Relaxed structures: amorphous Co86B9Nb5

A learned potential made each cell by melting and quenching, and DFT then relaxed it at 0 K.

A cell of the glass, with its volume free (9 B, 86 Co and 5 Nb atoms), relaxed in r2SCAN:
100
Lattice="10.251 0 0 0 10.251 0 0 0 10.251" pbc="T T T"
Co 6.482 8.024 0.015
Co 7.677 4.711 0.322
Co 8.718 8.206 0.426
Co 2.509 8.889 0.362
Co 6.962 0.085 0.467
Co 0.971 0.416 0.776
Co 5.002 1.726 0.928
Co 7.325 2.448 0.924
Co 5.073 4.256 0.933
Co 2.89 5.267 0.862
Nb 1.81 2.864 1.034
B 0.224 8.895 1.019
Co 9.646 2.246 1.328
Co 0.088 4.694 1.327
Co 0.937 6.987 1.299
Co 5.763 6.572 1.587
Co 8.26 6.444 1.798
Co 4.886 9.264 1.807
Co 8.91 10.237 1.803
Co 2.979 0.695 1.974
B 6.647 4.833 2.036
Co 3.323 7.374 2.211
Co 7.163 8.628 2.298
Co 8.502 4.027 2.545
Co 1.63 9.114 2.545
Co 6.792 0.712 2.667
Co 3.535 3.119 2.728
Co 9.709 8.238 2.942
Co 6.085 3.14 2.978
Co 1.901 5.322 3.023
Co 0.368 0.842 3.083
Co 4.719 1.179 3.388
Co 8.555 1.948 3.424
Co 0.555 3.359 3.529
Nb 4.507 5.252 3.495
Co 9.77 5.841 3.478
Co 5.362 7.637 3.626
Co 7.131 5.491 3.811
Co 3.531 9.342 3.818
Co 1.852 7.344 4.19
Co 7.743 7.566 4.245
B 2.54 3.922 4.335
Co 8.597 9.902 4.417
Nb 2.29 1.48 4.467
Co 6.149 9.618 4.558
Co 0.811 9.433 4.774
Co 6.682 1.763 4.899
Co 8.871 3.851 4.923
Co 4.284 3.115 5.24
Co 6.451 4.001 5.337
Co 9.812 7.511 5.318
Co 9.857 1.656 5.424
Co 0.712 5.4 5.404
Co 4.451 0.628 5.559
Co 3.1 5.476 5.594
Co 5.785 6.355 5.711
Nb 4.114 8.122 5.847
Co 1.668 3.286 6.069
Co 8.294 5.867 6.054
Co 7.251 8.387 6.347
Co 2.365 9.874 6.336
Co 7.642 0.562 6.564
B 1.186 1.256 6.726
Co 1.741 7.51 6.727
Co 7.88 3.048 6.964
Nb 9.734 9.385 7.014
Co 5.576 2.261 7.108
Co 10.019 4.013 7.199
Co 5.587 4.626 7.326
B 1.815 5.385 7.258
B 6.802 6.383 7.421
Co 3.315 1.486 7.459
Co 3.334 3.99 7.537
Co 5.437 10.165 7.462
Co 10.216 6.332 7.623
Co 9.595 1.606 7.8
Co 3.846 6.317 7.768
Co 5.586 7.888 8.021
Co 8.037 4.981 8.283
Co 3.186 8.783 8.303
Co 1.479 2.583 8.415
Co 8.24 7.372 8.408
Co 1.295 0.125 8.541
Co 7.419 9.45 8.572
Co 7.336 1.524 8.799
B 4.936 1.515 8.991
Co 6.054 3.366 9.245
Co 1.34 4.671 9.219
Co 2.041 6.812 9.19
Co 0.326 8.3 9.225
Co 5.994 5.871 9.33
B 4.123 5.084 9.398
Co 9.426 3.417 9.478
Co 3.65 3.131 9.588
Co 9.223 0.163 9.7
B 0.278 1.693 9.7
Co 4.922 9.752 9.684
Co 3.052 0.895 9.837
Co 9.617 6.042 9.864
Co 4.193 7.291 10.129

A cell of the glass, with its volume free (9 B, 86 Co and 5 Nb atoms), relaxed in r2SCAN:
100
Lattice="10.2499 0 0 0 10.2499 0 0 0 10.2499" pbc="T T T"
Co 5.594 7.612 0.006
Nb 4.406 10.035 0.117
Co 7.485 9.129 0.163
Co 1.157 9.713 0.301
Co 6.645 1.012 0.616
B 0.047 6.171 0.661
Co 9.224 0.583 0.752
B 8.127 2.35 0.946
Co 1.212 1.752 1.059
B 2.427 3.858 1.142
Co 0.418 4.225 1.146
Co 3.779 6.078 1.131
Co 5.952 3.237 1.183
Co 9.604 8.292 1.327
Co 3.683 1.929 1.375
Nb 8.108 4.541 1.554
Co 1.658 7.694 1.599
B 6.063 8.926 1.591
Co 7.46 7.296 1.79
Co 4.201 8.28 2.055
Co 4.074 4.042 2.349
Co 5.654 5.811 2.366
Co 1.921 5.514 2.474
Co 7.702 9.797 2.51
Co 5.314 0.32 2.598
Co 9.649 2.284 2.578
Co 9.72 6.137 2.624
Nb 2.573 10.148 2.643
Co 0.043 10.024 2.696
Co 7.323 1.942 2.835
B 5.205 2.3 2.822
Co 1.826 3.15 3.035
B 0.077 4.175 3.073
Co 5.942 7.958 3.527
Co 6.223 3.893 3.743
Co 0.723 7.704 3.7
Co 7.47 6.138 3.84
Co 8.697 8.258 3.933
Co 3.638 1.935 4.073
Nb 3.141 7.241 4.126
Co 8.73 4.376 4.173
Co 1.093 1.339 4.307
Co 3.367 4.749 4.313
Co 8.867 0.554 4.404
Co 4.322 9.687 4.423
Co 5.887 1.487 4.738
Co 0.932 5.207 4.661
B 9.402 6.402 4.755
Co 5.376 5.891 4.869
Co 6.771 9.54 4.884
B 2.648 0.288 5.056
Co 0.67 9.491 5.118
Co 7.891 2.525 5.227
Co 10.23 3.036 5.263
Co 2.295 3.237 5.671
Co 4.841 3.477 5.742
Co 5.018 7.968 5.806
Co 0.87 7.144 6.015
Co 7.59 7.055 5.951
Co 6.994 4.599 6.083
Co 2.773 8.811 6.195
Co 8.788 8.962 6.345
Co 9.419 5.136 6.443
Co 7.473 0.611 6.634
Co 9.754 0.983 6.631
Co 3.616 5.545 6.567
Nb 4.45 0.533 6.789
Co 1.913 1.037 6.807
B 6.411 9.005 6.843
Co 6.27 2.378 7.264
Co 1.45 5.119 7.423
Co 5.777 6.434 7.372
Co 0.639 9.094 7.428
Co 0.607 2.958 7.546
Co 8.583 3.102 7.461
Co 3.355 3.117 7.706
Co 9.45 7.08 7.726
Co 2.338 7.227 7.885
Co 5.392 4.285 8.11
Co 4.6 8.418 8.082
Co 7.718 5.367 8.263
Co 7.297 7.927 8.323
Co 2.521 9.623 8.562
Co 6.246 10.096 8.615
Co 0.481 0.981 8.872
Co 8.157 1.147 8.888
Co 4.083 6.055 8.957
Co 9.916 4.982 9.083
Co 9.304 9.276 9.053
Co 2.82 1.506 9.318
Co 5.169 2.074 9.316
Co 7.224 3.308 9.433
Co 1.66 3.44 9.479
Co 0.665 7.587 9.487
Co 9.587 2.798 9.876
Co 1.908 5.679 10.042
Co 8.492 6.821 10.012
Co 3.976 3.954 10.07
Co 3.09 7.933 10.067
Co 6.187 5.396 10.187

A cell of the glass, with its volume free (9 B, 86 Co and 5 Nb atoms), relaxed in r2SCAN:
100
Lattice="10.2481 0 0 0 10.2481 0 0 0 10.2481" pbc="T T T"
Co 1.805 3.469 0.035
Co 8.315 5.184 0.095
Co 4.356 2.757 0.399
Nb 4.094 5.23 0.594
Co 6.277 4.243 0.692
Co 2.939 9.288 0.732
Co 2.371 1.35 0.762
Co 9.236 9.347 0.895
Co 0.821 7.704 1.299
B 7.066 10.099 1.325
Co 6.244 6.748 1.411
Co 8.775 7.011 1.434
Co 6.293 1.69 1.63
Co 8.183 3.086 1.613
Co 1.894 5.407 1.694
Co 5.285 9.101 1.717
Co 9.793 4.82 1.949
Co 0.976 10.114 2.009
Co 3.477 7.338 2.069
Co 4.13 1.127 2.179
Nb 0.308 2.354 2.299
Co 2.743 3.271 2.312
Co 8.538 0.72 2.509
Co 7.478 8.485 2.568
Co 7.34 5.014 2.748
B 5.347 5.404 2.674
Co 4.99 3.399 2.8
Co 9.766 8.629 3.214
Co 3.509 9.437 3.255
Co 1.147 6.861 3.416
Co 3.483 5.417 3.516
Co 6.026 0.074 3.566
Co 2.233 1.214 3.632
Co 9.077 6.363 3.62
B 1.575 9.114 3.725
Co 1.107 4.559 3.78
Co 6.906 2.509 3.861
Nb 5.573 7.357 3.991
Co 9.016 3.801 4.061
Co 8.068 9.786 4.432
Co 0.195 0.288 4.534
Co 2.966 7.562 4.587
Co 4.319 1.186 4.673
Co 3.138 3.35 4.678
Co 5.594 4.615 4.722
Co 0.753 2.591 4.877
B 4.601 9.386 4.989
B 2.043 5.825 5.068
Co 8.717 1.735 5.201
Co 7.717 5.331 5.267
Co 8.306 7.648 5.399
Co 0.589 8.298 5.353
Co 10.136 5.894 5.633
Co 2.583 9.708 5.622
Co 6.557 1.029 5.826
Co 6.37 8.942 5.964
Co 3.837 5.394 6.095
Co 4.861 2.768 6.218
Co 1.564 4.297 6.29
B 0.131 1.497 6.426
Co 2.448 1.705 6.402
Co 7.173 3.321 6.354
Co 4.208 7.933 6.394
Co 9.48 3.632 6.538
Co 8.878 9.82 6.507
Co 6.098 6.458 6.613
Co 1.982 6.872 6.862
B 3.257 3.641 7.038
Co 4.487 0.239 7.054
Co 9.997 7.72 7.335
Co 0.849 10.053 7.258
Co 8.155 5.549 7.571
Co 7.706 7.893 7.743
Co 8.946 1.621 7.905
Co 6.159 1.923 8.047
Co 0.14 5.157 8.034
Co 7.038 10.157 7.974
Co 0.993 2.617 8.095
Nb 5.34 4.331 8.242
Co 5.521 8.464 8.209
Co 4.146 6.528 8.277
Co 3.054 8.699 8.304
Co 3.681 2.345 8.51
Co 2.511 4.888 8.522
B 1.05 6.904 8.69
Co 2.378 0.543 8.841
Co 7.746 3.542 8.813
Co 9.101 9.598 8.852
Co 6.547 6.382 9.27
Co 9.233 7.247 9.451
Co 0.969 8.877 9.471
Nb 5.06 0.289 9.828
Co 0.209 1.004 9.941
B 6.281 2.508 9.971
Co 9.732 3.257 10.027
Co 7.856 1.1 10.06
Co 2.47 7.029 10.051
Co 0.505 5.574 10.215
Co 4.686 7.767 10.193
Co 7.136 8.624 10.159

A cell of the glass, with its volume free (9 B, 86 Co and 5 Nb atoms), relaxed in r2SCAN:
100
Lattice="10.2606 0 0 0 10.2606 0 0 0 10.2606" pbc="T T T"
Co 6.431 5.825 0.31
Co 8.263 7.755 0.263
Co 1.877 9.757 0.368
Co 2.799 5.041 0.543
Co 0.659 1.701 0.703
Co 8.6 1.432 0.832
Co 2.912 2.592 0.822
Co 9.89 9.424 0.824
Co 8.665 5.355 0.891
Co 3.974 0.433 0.994
Co 5.052 3.776 1.067
Co 0.123 6.993 1.074
Nb 5.772 8.75 1.137
Co 6.202 1.334 1.175
Co 3.37 8.142 1.519
Co 0.683 4.477 1.648
Co 7.373 3.46 1.66
Co 7.86 9.726 2.048
Co 4.668 6.05 2.137
B 6.726 5.25 2.276
Co 7.381 7.158 2.271
Co 1.313 8.763 2.391
Co 2 1.078 2.5
Co 1.979 6.313 2.453
Co 9.993 0.554 2.71
Co 9.503 2.98 2.68
Co 2.939 4.081 2.707
Co 4.13 1.992 2.877
B 6.15 2.354 2.942
Co 9.434 8.28 3.007
Co 5.76 0.213 3.175
Co 3.491 9.765 3.235
Co 5.224 4.131 3.429
Nb 9.148 5.605 3.357
Co 7.876 1.369 3.498
B 2.781 7.809 3.596
Co 4.9 7.895 3.588
Co 7.062 8.69 4.022
Co 6.435 6.125 4.106
Co 7.39 3.698 4.211
Co 1.285 4.787 4.257
Co 3.546 5.966 4.419
Co 0.954 7.217 4.546
Co 1.224 9.75 4.456
Nb 0.915 2.215 4.552
Co 9.212 9.998 4.877
Co 3.099 0.961 5.046
Co 3.361 3.507 4.954
Nb 5.604 1.948 5.223
Co 8.724 7.584 5.182
Co 4.95 9.678 5.171
Co 9.442 3.849 5.284
B 10.075 5.73 5.412
Co 5.457 4.739 5.683
Co 8.413 1.749 5.889
Nb 2.959 8.464 5.86
Co 7.072 9.919 5.939
Co 7.848 5.61 5.98
Co 5.673 7.243 5.982
Co 0.26 8.611 6.477
B 10.211 2.549 6.692
Co 1.002 0.64 6.764
Co 2.422 2.513 6.818
Co 7.169 3.515 6.801
Co 1.108 4.492 6.753
Co 3.459 5.2 6.79
Co 9.813 6.415 7.214
Co 3.907 0.719 7.314
Co 4.709 3.194 7.335
Co 5.166 9.087 7.348
Co 7.911 7.864 7.416
Co 8.922 10.043 7.357
Co 1.727 6.841 7.521
Co 6.45 1.379 7.617
Co 9.173 4.164 7.785
Co 6.259 5.709 7.822
Co 4.105 7.113 7.933
B 6.949 9.588 7.977
Co 1.949 9.158 8.185
Co 8.622 1.927 8.434
Co 0.662 2.58 8.54
Co 2.727 3.689 8.78
B 2.791 5.734 8.848
Co 8.28 6.01 8.942
Co 10.059 8.131 8.89
Co 0.089 0.322 9.093
Co 2.519 1.168 9.114
Co 6.237 7.854 9.099
Co 4.723 4.728 9.162
Co 7.001 3.698 9.299
Co 0.617 5.292 9.322
Co 5.587 0.086 9.393
Co 4.794 2.242 9.479
Co 3.817 8.985 9.468
B 6.992 1.659 9.647
Co 7.934 9.916 9.653
Co 1.964 7.364 9.922
B 1.309 3.536 10.228
Co 9.394 3.47 10.172
Co 4.319 6.759 10.195
